Relaxed structures: Si0.03125Ge0.96875/ZnSe0.5625Te0.4375 on In0.125Ga0.875As(110)

Each layer is strained to the substrate's lattice, and an alloy is one quasirandom cell.

Bulk ZnSe0.5625Te0.4375, strained in its (110) plane (9 Se, 7 Te and 16 Zn atoms), relaxed in r2SCAN+rVV10:
32
Lattice="8.0681 0 0 0 11.41 0 0 0 8.4133" pbc="T T T"
Zn 3.942 0.102 1.065
Se 2.033 4.225 1.094
Se 6.036 4.237 1.105
Zn 0.01 5.593 1.142
Se 2.039 9.993 1.115
Te 6.037 9.985 1.1
Zn 0.099 0.028 1.165
Zn 4.027 5.617 1.159
Se 0.031 1.479 3.119
Se 3.998 1.451 3.121
Zn 6.034 2.776 3.055
Zn 2.03 2.88 3.145
Se 0.038 7.053 3.118
Se 4 7.056 3.122
Zn 6.043 8.383 3.145
Zn 2.031 8.494 3.059
Zn 0.003 0.143 5.148
Se 2.036 4.22 5.209
Te 6.037 4.225 5.218
Zn 0.105 5.692 5.157
Zn 3.934 5.725 5.155
Te 2.03 9.982 5.215
Te 6.029 9.994 5.195
Zn 4.019 0.213 5.252
Zn 6.06 8.586 7.35
Te 0.027 1.454 7.397
Se 3.999 1.463 7.397
Zn 2.1 2.996 7.362
Te 0.038 7.043 7.387
Te 4.001 7.055 7.394
Zn 5.959 2.902 7.473
Zn 2.014 8.695 7.475

A superlattice of the two layers (62 Ge, 18 Se, 2 Si, 14 Te and 32 Zn atoms), relaxed in r2SCAN:
128
Lattice="8.0681 0 0 0 11.41 0 0 0 32.719" pbc="T T T"
Ge 2.037 4.309 0.958
Ge 6.024 4.307 0.993
Ge 1.98 10.094 0.987
Ge 6.086 10.092 0.974
Ge 4.03 0.046 1.094
Si 0.001 0.029 1.157
Ge 4.029 5.703 1.2
Ge 8.067 5.659 1.154
Ge 4.035 1.589 3.004
Ge 8.065 1.56 3.008
Ge 2.01 2.976 3.007
Ge 6.056 2.983 3.038
Ge 4.034 7.311 3.033
Ge 8.064 7.287 2.995
Ge 2.013 8.709 3.01
Ge 6.051 8.716 3.003
Ge 0 0.122 5.005
Ge 4.033 0.111 4.978
Ge 2.011 4.414 4.995
Ge 6.056 4.416 5.021
Ge 0 5.84 4.987
Ge 4.033 5.835 5.003
Ge 2.01 10.112 5.015
Ge 6.056 10.114 5.008
Ge 0.002 1.544 7.01
Ge 4.033 1.565 6.966
Ge 2.013 2.978 6.988
Ge 6.056 2.974 7.005
Ge 0.002 7.267 6.981
Ge 4.032 7.273 6.993
Ge 2.013 8.689 7.009
Ge 6.055 8.686 6.994
Si 0.001 0.128 8.961
Ge 4.035 0.127 8.958
Ge 2.019 4.41 8.981
Ge 6.051 4.411 8.992
Ge 0.001 5.826 8.965
Ge 4.034 5.828 8.969
Ge 1.989 10.147 8.986
Ge 6.081 10.148 8.962
Ge 8.067 1.526 10.92
Ge 4.039 7.28 10.938
Ge 8.067 7.269 10.946
Ge 6.058 8.699 10.941
Ge 4.038 1.549 10.956
Ge 2.013 2.952 10.96
Ge 6.058 2.96 10.974
Ge 2.014 8.69 10.971
Ge 0.003 0.14 12.944
Ge 2.018 4.433 12.924
Ge 0.007 5.84 12.933
Ge 4.033 5.842 12.92
Ge 6.054 10.133 12.931
Ge 4.036 0.14 12.965
Ge 6.055 4.424 12.953
Ge 2.019 10.136 12.963
Ge 2.022 2.885 14.824
Ge 6.053 2.853 14.848
Ge 6.054 8.511 14.763
Ge 2.02 8.551 14.839
Ge 0.021 1.478 14.997
Ge 4.019 1.475 15.027
Ge 0.008 7.143 14.999
Ge 4.033 7.14 14.988
Zn 0.112 0.032 16.901
Zn 3.939 0.029 16.942
Zn 0.008 5.66 16.889
Zn 4.036 5.651 16.869
Se 2.021 4.185 16.969
Se 6.056 4.176 16.958
Se 2.023 9.859 16.973
Te 6.06 9.883 17.015
Zn 6.04 2.649 18.896
Zn 2.03 8.345 18.928
Se 4.001 1.326 19.039
Se 0.039 1.35 18.975
Zn 2.035 2.76 19.006
Se 0.042 6.909 19.024
Se 4.001 6.906 18.993
Zn 6.049 8.222 19.037
Zn 0.009 0.021 21.001
Zn 0.101 5.552 21.045
Zn 3.937 5.592 21.03
Se 2.038 4.091 21.075
Te 6.036 4.09 21.067
Te 2.034 9.861 21.061
Te 6.031 9.877 21.052
Zn 4.019 0.095 21.156
Zn 2.096 2.862 23.22
Zn 6.067 8.465 23.206
Te 0.028 1.319 23.259
Se 3.998 1.337 23.286
Zn 5.964 2.768 23.319
Te 0.036 6.915 23.259
Te 4.003 6.937 23.256
Zn 2.007 8.567 23.317
Zn 3.943 11.378 25.35
Se 2.03 4.098 25.358
Se 6.033 4.109 25.357
Zn 0.007 5.464 25.419
Zn 4.023 5.491 25.423
Se 2.037 9.863 25.368
Te 6.037 9.852 25.377
Zn 0.097 11.308 25.443
Zn 6.031 2.649 27.298
Zn 2.032 8.357 27.297
Se 3.997 1.325 27.393
Se 0.032 1.355 27.397
Zn 2.035 2.759 27.405
Se 0.034 6.92 27.392
Se 3.995 6.91 27.405
Zn 6.034 8.244 27.417
Zn 0.092 5.545 29.42
Zn 3.94 5.576 29.448
Te 2.026 9.841 29.439
Zn 8.059 11.39 29.402
Zn 4.018 0.057 29.503
Se 2.03 4.084 29.469
Te 6.036 4.076 29.466
Te 6.022 9.843 29.47
Se 4.007 1.355 31.637
Te 0.012 7.023 31.602
Te 4.019 7.057 31.638
Te 0.003 1.366 31.663
Zn 2.111 2.965 31.692
Zn 5.932 2.883 31.799
Zn 1.995 8.695 31.788
Zn 6.069 8.669 31.791
